Relaxed structures: C2/m Lu2Si2O7(110) on I-42d CuBS2(101)

2 cells of Lu2Si2O7(110) on 2 of CuBS2(101), with [1-10] along [11-1]; the film is strained by +3.9% and −4.0% in the plane and −0.3% along its normal. The learned potential PET-MAD placed the film on the substrate, for up to three pairs of terminations. DFT then relaxed up to 6 Å on each side of the interface, with the rest of the substrate held and the rest of the film rigid, and the same atoms of each slab alone.

The interface (20 B, 20 Cu, 16 Lu, 56 O, 40 S and 16 Si atoms), relaxed in r2SCAN+rVV10:
168
Lattice="-2.4872 5.1469 0 -7.4615 -5.1469 0 0 0 56" pbc="T T F"
S -6.25 -2 6.853
S -3.763 3.147 6.853
S -6.483 1.064 7.483
S -1.509 1.064 7.483
B -7.193 -0.644 7.67
B -2.219 -0.644 7.67
B -4.998 -2.586 8.158
B -2.511 2.561 8.158
S -8.783 -0.995 8.501
S -3.808 -0.995 8.501
Cu -7.524 -4.419 9.228
Cu -5.037 0.728 9.228
S -5.946 -2.906 9.816
S -3.459 2.241 9.816
Cu -7.454 -1.292 10.31
Cu -2.48 -1.292 10.31
S -6.221 0.425 11.123
S -1.246 0.425 11.123
B -4.977 -3.274 11.442
B -2.49 1.873 11.442
S -8.968 -1.679 11.977
S -3.994 -1.679 11.977
B -4.974 -0.092 12.522
B -2.487 5.055 12.522
S -6.218 -3.779 12.836
S -3.731 1.368 12.836
Cu -7.462 -2.064 13.611
Cu -4.974 3.083 13.611
S -5.955 -0.477 14.155
S -0.981 -0.477 14.155
Cu -7.462 1.11 14.699
Cu -2.487 1.11 14.699
S -8.705 -2.323 15.474
S -3.731 -2.323 15.474
B -4.974 -0.862 15.788
B -2.487 4.284 15.788
S -6.481 -4.422 16.332
S -3.994 0.725 16.332
B -7.462 -2.835 16.877
B -4.974 2.312 16.877
S -6.218 -1.375 17.191
S -3.731 3.772 17.191
Cu -7.462 0.339 17.966
Cu -2.487 0.339 17.966
S -5.955 1.927 18.51
S -0.981 1.927 18.51
Cu -4.974 -1.633 19.054
Cu -2.487 3.514 19.054
S -8.705 0.081 19.829
S -3.731 0.081 19.829
B -7.462 -3.606 20.143
B -4.974 1.541 20.143
S -6.481 -2.018 20.687
S -3.994 3.128 20.687
B -7.462 -0.431 21.232
B -2.487 -0.431 21.232
S -6.218 1.029 21.546
S -1.244 1.029 21.546
Cu -4.974 -2.404 22.321
Cu -2.487 2.743 22.321
S -8.464 -0.798 22.844
S -3.45 -0.82 22.882
Cu -7.517 -4.399 23.426
Cu -5.033 0.717 23.452
S -6.272 -2.655 24.123
S -3.736 2.417 24.163
B -7.509 -1.209 24.473
B -2.446 -1.24 24.505
S -1.448 0.313 25.129
S -6.561 0.377 25.096
B -5.107 -3.145 25.557
B -2.494 1.912 25.578
S -8.802 -1.687 25.821
S -3.768 -1.736 25.873
Cu -4.78 0.189 26.371
Cu -0.02 -0.002 26.905
S -5.952 -3.482 27.217
S -3.204 1.545 27.307
Cu -7.49 -1.946 27.523
Cu -5.129 2.489 27.486
O -2.653 4.805 29.047
O -7.49 -1.127 29.307
O -6.111 2.607 29.252
Lu -5.723 -2.323 29.672
Lu -2.187 -0.052 29.689
O -4.105 0.776 29.869
Si -8.824 -0.512 30.025
Si -5.078 1.947 30.344
O -6.059 -4.167 30.694
O -4.471 3.349 30.932
O -9.137 -1.524 31.277
O -5.504 -1.567 31.634
O -1.692 0.885 31.552
O -5.893 1.229 31.587
Si -1.611 2.344 32.307
Si -5.438 -0.151 32.432
Lu -5.684 -3.623 32.851
Lu -1.973 -1.061 32.931
O -7.673 -2.726 33.132
O -3.971 -0.063 33.108
O -2.857 2.633 33.336
O -6.616 0.082 33.524
O -9.027 0.061 34.405
O -5.296 2.634 34.405
O -5.403 -2.199 34.458
O -1.672 0.374 34.458
Lu -7.384 -1.342 34.837
Lu -3.654 1.232 34.837
Si -4.067 -2.124 35.351
Si -0.336 0.45 35.351
O -7.709 -3.245 36.076
O -3.978 -0.672 36.076
O -6.651 1.849 36.473
O -2.921 4.422 36.473
O -6.837 -0.782 36.866
O -3.107 1.792 36.866
Si -6.752 0.671 37.591
Si -3.021 3.245 37.591
Lu -7.167 -2.686 38.106
Lu -3.436 -0.112 38.106
O -5.416 0.746 38.485
O -8.011 1.059 38.538
O -1.685 3.319 38.485
O -4.28 3.632 38.538
O -4.221 -1.565 39.629
O -0.49 1.008 39.629
O -6.815 -1.252 39.683
O -3.084 1.321 39.683
Lu -8.796 -0.395 40.062
Lu -5.066 2.179 40.062
Si -5.479 -1.176 40.576
Si -1.748 1.397 40.576
O -5.39 0.276 41.3
O -1.66 2.849 41.3
O -5.576 -2.351 41.697
O -1.846 0.223 41.697
O -8.249 0.166 42.091
O -4.519 2.739 42.091
Si -5.677 -3.528 42.816
Si -1.946 -0.955 42.816
Lu -8.579 -1.738 43.331
Lu -4.848 0.835 43.331
O -6.828 1.693 43.709
O -3.097 4.267 43.709
O -6.936 -3.141 43.763
O -3.205 -0.567 43.763
O -5.632 -0.58 44.813
O -1.902 1.993 44.813
O -8.261 -0.395 45.051
O -4.531 2.178 45.051
Lu -4.023 -1.997 45.314
Lu -0.292 0.576 45.314
Si -6.857 -0.298 45.85
Si -3.126 2.275 45.85
O -6.814 1.182 46.545
O -3.083 3.755 46.545
O -6.681 -1.507 46.928
O -2.95 1.067 46.928
O -7.529 -3.941 47.382
O -3.798 -1.367 47.382
Si -7.177 -2.502 48.161
Si -3.447 0.071 48.161
Lu -6.429 1.951 48.454
Lu -2.698 4.524 48.454
O -8.457 -1.796 48.835
O -4.726 0.777 48.835
O -5.924 -2.954 49.088
O -2.193 -0.38 49.088

The strained slab of C2/m Lu2Si2O7(110) alone (16 Lu, 56 O and 16 Si atoms), relaxed in r2SCAN+rVV10:
88
Lattice="-2.4872 5.1469 0 -7.4615 -5.1469 0 0 0 33.6" pbc="T T F"
O -6.354 2.462 6.86
O -2.625 5.032 6.859
O -7.546 -1.255 7.102
O -3.815 1.317 7.102
Lu -5.849 -2.441 7.471
Lu -2.119 0.13 7.471
Si -8.825 -0.551 7.784
Si -5.094 2.022 7.784
O -8.466 0.891 8.547
O -4.734 3.463 8.549
O -5.585 1.02 9.007
O -1.853 3.596 9.008
O -5.462 -1.679 9.366
O -1.731 0.895 9.365
Si -5.406 -0.201 10.072
Si -1.675 2.373 10.072
Lu -5.752 -3.636 10.61
Lu -2.021 -1.062 10.611
O -7.724 -2.678 10.862
O -3.993 -0.104 10.862
O -6.644 0.081 11.098
O -2.913 2.654 11.098
O -9.055 0.075 12.12
O -5.324 2.648 12.12
O -5.431 -2.186 12.174
O -1.7 0.388 12.174
Lu -7.413 -1.328 12.553
Lu -3.682 1.245 12.553
Si -4.095 -2.11 13.067
Si -0.364 0.464 13.067
O -7.737 -3.231 13.792
O -4.006 -0.658 13.792
O -6.679 1.863 14.189
O -2.949 4.436 14.189
O -6.865 -0.768 14.582
O -3.135 1.805 14.582
Si -6.78 0.685 15.307
Si -3.049 3.258 15.307
Lu -7.195 -2.672 15.822
Lu -3.464 -0.099 15.822
O -5.444 0.76 16.201
O -1.713 3.333 16.201
O -8.039 1.073 16.254
O -4.308 3.646 16.254
O -4.249 -1.551 17.345
O -0.518 1.022 17.345
O -6.843 -1.238 17.399
O -3.112 1.335 17.399
Lu -8.825 -0.381 17.777
Lu -5.094 2.193 17.777
Si -5.507 -1.163 18.292
Si -1.777 1.411 18.292
O -5.418 0.29 19.016
O -1.688 2.863 19.016
O -5.604 -2.337 19.413
O -1.874 0.237 19.413
O -8.278 0.179 19.806
O -4.547 2.753 19.806
Si -5.705 -3.515 20.532
Si -1.974 -0.941 20.532
Lu -8.607 -1.725 21.047
Lu -4.876 0.849 21.047
O -6.856 1.707 21.425
O -3.126 4.28 21.425
O -6.964 -3.127 21.479
O -3.233 -0.554 21.479
O -5.661 -0.566 22.529
O -1.93 2.007 22.529
O -8.29 -0.381 22.767
O -4.559 2.192 22.767
Lu -4.051 -1.984 23.029
Lu -0.321 0.59 23.029
Si -6.885 -0.285 23.566
Si -3.155 2.289 23.566
O -6.842 1.195 24.261
O -3.111 3.769 24.261
O -6.709 -1.493 24.644
O -2.979 1.08 24.644
O -7.557 -3.927 25.098
O -3.826 -1.353 25.098
Si -7.206 -2.488 25.877
Si -3.475 0.085 25.877
Lu -6.457 1.965 26.169
Lu -2.727 4.538 26.169
O -8.485 -1.782 26.551
O -4.755 0.791 26.551
O -5.952 -2.94 26.804
O -2.222 -0.367 26.804

The interface (20 B, 20 Cu, 16 Lu, 56 O, 40 S and 16 Si atoms), relaxed in r2SCAN+rVV10:
168
Lattice="-2.4872 5.1469 0 -7.4615 -5.1469 0 0 0 56" pbc="T T F"
S -8.109 -0.059 6.695
S -3.135 -0.059 6.695
Cu -4.887 -1.193 6.846
Cu -2.4 3.954 6.846
Cu -7.221 -3.938 7.667
Cu -4.734 1.209 7.667
S -6.271 -2.009 8.216
S -3.783 3.138 8.216
B -7.507 -0.499 8.462
B -2.533 -0.499 8.462
S -6.479 1.075 9.033
S -1.505 1.075 9.033
B -4.964 -2.486 9.594
B -2.477 2.661 9.594
S -8.715 -1.021 9.904
S -3.74 -1.021 9.904
Cu -7.474 -4.452 10.676
Cu -4.987 0.695 10.676
S -5.947 -2.882 11.22
S -3.46 2.265 11.22
Cu -7.462 -1.294 11.763
Cu -2.487 -1.294 11.763
S -6.218 0.421 12.538
S -1.244 0.421 12.538
B -4.974 -3.266 12.852
B -2.487 1.881 12.852
S -8.968 -1.679 13.396
S -3.994 -1.679 13.396
B -4.974 -0.092 13.941
B -2.487 5.055 13.941
S -6.218 -3.779 14.255
S -3.731 1.368 14.255
Cu -7.462 -2.064 15.029
Cu -4.974 3.083 15.029
S -5.955 -0.477 15.574
S -0.981 -0.477 15.574
Cu -7.462 1.11 16.118
Cu -2.487 1.11 16.118
S -8.705 -2.323 16.893
S -3.731 -2.323 16.893
B -4.974 -0.862 17.207
B -2.487 4.284 17.207
S -6.481 -4.422 17.751
S -3.994 0.725 17.751
B -7.462 -2.835 18.296
B -4.974 2.312 18.296
S -6.218 -1.375 18.61
S -3.731 3.772 18.61
Cu -7.462 0.339 19.384
Cu -2.487 0.339 19.384
S -5.955 1.927 19.929
S -0.981 1.927 19.929
Cu -4.974 -1.633 20.473
Cu -2.487 3.514 20.473
S -8.705 0.081 21.248
S -3.731 0.081 21.248
B -7.462 -3.606 21.562
B -4.974 1.541 21.562
S -6.481 -2.018 22.106
S -3.994 3.128 22.106
B -7.471 -0.426 22.646
B -2.497 -0.427 22.654
S -6.22 1.027 22.967
S -1.252 1.024 22.972
Cu -4.976 -2.405 23.762
Cu -2.513 2.732 23.783
S -8.445 -0.812 24.259
S -3.468 -0.798 24.287
Cu -7.526 -4.44 24.862
Cu -5.017 0.738 24.856
S -6.295 -2.72 25.546
S -3.808 2.464 25.597
B -7.459 -1.141 25.89
B -2.516 -1.115 25.956
B -4.758 -3.107 26.442
B -2.224 2.109 26.428
S -6.472 0.36 26.548
S -1.509 0.402 26.595
S -3.772 -1.768 27.242
S -8.704 -1.693 27.227
O -6.088 -3.529 29.258
O -2.206 -0.548 29.441
O -5.956 0.758 29.559
O -2.486 2.895 29.705
Lu -8.1 -3.305 29.89
Lu -4.279 -0.436 29.898
Si -7.291 1.372 30.227
Si -3.567 3.879 30.373
O -4.534 -2.278 30.914
O -0.487 0.096 31.095
O -7.668 0.382 31.492
O -4.241 3.002 31.602
O -7.673 -2.365 31.742
O -3.943 0.263 31.828
Si -7.572 -0.907 32.496
Si -3.892 1.712 32.574
Lu -4.187 -1.75 33.031
Lu -0.449 0.815 33.097
O -6.164 -0.841 33.309
O -2.443 1.805 33.289
O -8.803 -0.625 33.542
O -5.097 1.966 33.635
O -5.018 -3.2 34.573
O -7.612 -2.887 34.627
O -1.287 -0.627 34.573
O -3.881 -0.314 34.627
Lu -5.863 0.544 35.005
Lu -2.132 3.117 35.005
Si -6.276 -2.811 35.52
Si -2.546 -0.238 35.52
O -6.188 -1.359 36.244
O -2.457 1.214 36.244
O -6.374 -3.986 36.641
O -2.643 -1.412 36.641
O -9.047 -1.47 37.034
O -5.316 1.104 37.034
Si -8.961 -0.017 37.759
Si -5.23 2.557 37.759
Lu -5.645 -0.8 38.275
Lu -1.914 1.773 38.275
O -4.002 -2.202 38.706
O -7.625 0.058 38.653
O -0.271 0.371 38.706
O -3.895 2.632 38.653
O -6.43 -2.253 39.797
O -2.7 0.321 39.797
O -5.293 0.634 39.851
O -1.563 3.207 39.851
Lu -7.275 1.491 40.23
Lu -3.544 4.065 40.23
Si -7.689 -1.864 40.744
Si -3.958 0.709 40.744
O -7.6 -0.412 41.469
O -3.869 2.162 41.469
O -7.786 -3.038 41.865
O -4.055 -0.465 41.865
O -6.728 2.051 42.259
O -2.997 4.625 42.259
Si -7.886 -4.216 42.984
Si -4.155 -1.643 42.984
Lu -7.057 0.147 43.499
Lu -3.326 2.721 43.499
O -6.55 -4.141 43.877
O -2.82 -1.568 43.877
O -5.414 -1.255 43.931
O -1.683 1.318 43.931
O -7.842 -1.268 44.981
O -4.111 1.306 44.981
O -6.74 1.491 45.22
O -3.009 4.064 45.22
Lu -6.232 -2.685 45.482
Lu -2.502 -0.112 45.482
Si -9.066 -0.986 46.018
Si -5.336 1.587 46.018
O -9.023 0.494 46.713
O -5.292 3.067 46.713
O -5.16 0.379 47.096
O -1.429 2.952 47.096
O -6.008 -2.055 47.551
O -2.277 0.519 47.551
Si -5.656 -0.616 48.33
Si -1.925 1.957 48.33
Lu -6.151 -3.884 48.622
Lu -2.421 -1.31 48.622
O -6.936 0.09 49.003
O -3.205 2.663 49.003
O -8.134 -3.642 49.256
O -4.403 -1.068 49.256
